Relaxed crystal structures

Sr3MgNb2O9 (P-3c1), relaxed in r2SCAN:
{"group": "P-3c1", "cell": {"a": 5.666, "c": 13.811}, "sites": [["Sr", "2a", 0, 0, 0.25], ["Sr", "4d", "1/3", "2/3", 0.4159], ["Mg", "2b", 0, 0, 0], ["Nb", "4d", "1/3", "2/3", 0.1595], ["O", "6f", 0.5449, 0, 0.25], ["O", "12g", 0.1227, 0.3406, 0.086]]}

SrLa2Nb2O9 (R32), relaxed in r2SCAN:
{"group": "R32", "cell": {"a": 5.604, "c": 20.08}, "sites": [["Sr", "3a", 0, 0, 0], ["La", "6c", 0, 0, 0.2081], ["Nb", "6c", 0, 0, 0.3957], ["O", "9d", 0.5443, 0, 0], ["O", "18f", 0.1067, 0.3268, 0.1085]]}
